Ag2MnSeO6 (R3)

Ag2MnSeO6 was derived from Ag2MnTeO6 (R3; itself a constructed crystal) by replacing Te by Se.

Method
r2SCAN: meta-GGA DFT (VASP), gave the structure
HSE06: hybrid DFT (VASP), at the r2SCAN geometry
PBEsol: plane-wave DFT (VASP), relaxed for itself

Computing times, on virtual CPUs of a shared Intel Xeon server
Method | k-points | One run
r2SCAN (VASP) | 6×6×6 | not given
PBEsol (VASP) | 6×6×6 | not given
LAK (VASP) | 6×6×6 | not given
PBE0-1/3 (VASP) | 3×3×3 | not given
HSE06 (VASP) | 3×3×3 | not given
PBEsol+DMFT (w2dynamics) | 8×8×8 | 12 min on 8 CPUs
One run is the wall time to compute the 10-atom cell from scratch, at fixed geometry with those k-points, plus any analysis of its bands, orbitals and charges, which differs between methods. DMFT's k-points and times are for primitive cells, which can have fewer atoms, and one run covers its bands and all the iterations of its loop.

The formation energy's elemental references include antiferromagnetic fcc Mn. Optical values are for the mean permittivity over polarisations, from direct transitions, broadened by 0.1 eV or more, and lack excitons, local fields and phonons. They have a k-mesh of their own (10×10×10), which can leave them a few per cent off. For HSE06 they come from the transitions of r2SCAN, all moved by the difference between the direct gaps, which can jump by a few tenths of an eV where that gap changes its k-point or its bands. The onset of absorption is not the band gap. In tests on known crystals, it was typically 23% too low in PBEsol and 8% too low in r2SCAN, but 9% too high with the hybrid HSE06. Where d or f shells are partly filled, semilocal DFT can put their empty levels several eV too low, or make an insulator a metal, and the spectrum is then far off. In tests on transparent crystals, the index at 589 nm was typically 11% too high in PBEsol and 6% too high in r2SCAN, and 3 or 4% off with the hybrid HSE06. The spins were started parallel, and another order may lie lower.

Structure
{"space_group": "R3 (No. 146, hexagonal axes)", "abc_angstrom": [4.949, 4.949, 16.815], "angles": [90, 90, 120], "sites": [["O", "9b", 0.3852, 0.0087, 0.0796], ["O", "9b", 0.6274, 0.0156, 0.2027], ["Mn", "3a", 0, 0, 0.4768], ["Ag", "3a", 0, 0, 0.9956], ["Ag", "3a", 0, 0, 0.2862], ["Se", "3a", 0, 0, 0.8056]]}

Stability
At 0 K, the machine-learned potential SevenNet-0+D3(BJ) finds no imaginary vibration in a supercell of 80 atoms.

Properties
Property | r2SCAN | HSE06 | PBEsol
Band gap (eV) | 0.80 | 2.00 | 0.00
Formation energy (eV/atom) | −0.943 | n/a | −0.837
Spin moment per atom (μB) | 0.30 | 0.30 | 0.30
Volume per atom (Å³) | 11.89 | n/a | 11.70
Onset of strong absorption (10 per μm), in eV | 1.97 | 3.10 | n/a
Reflectance at 589 nm (%) | 29.1 | 19.1 | 33.8

In r2SCAN the valence edge is mainly Ag d and O p. PBE0-1/3 typically makes a semiconductor's gap 1.1 eV too wide. The hybrid PBE0-1/3 in the program VASP disagrees on the band gap, giving 3.56 eV. Dynamical mean-field theory (PBEsol+DMFT in w2dynamics; U = 6.8 eV and J = 0.76 eV on Mn d; a static U of 8 eV on O p and 3 eV on Se p) describes the paramagnet at 600 K. Such results depend on U and J, and a gap is typically 0.6 eV off. The paramagnet is an insulator, whose states are 5% Mn d just below the gap and 66% just above. It has a gap of about 1.3 eV and unscreened d moments of up to 2.9 μB.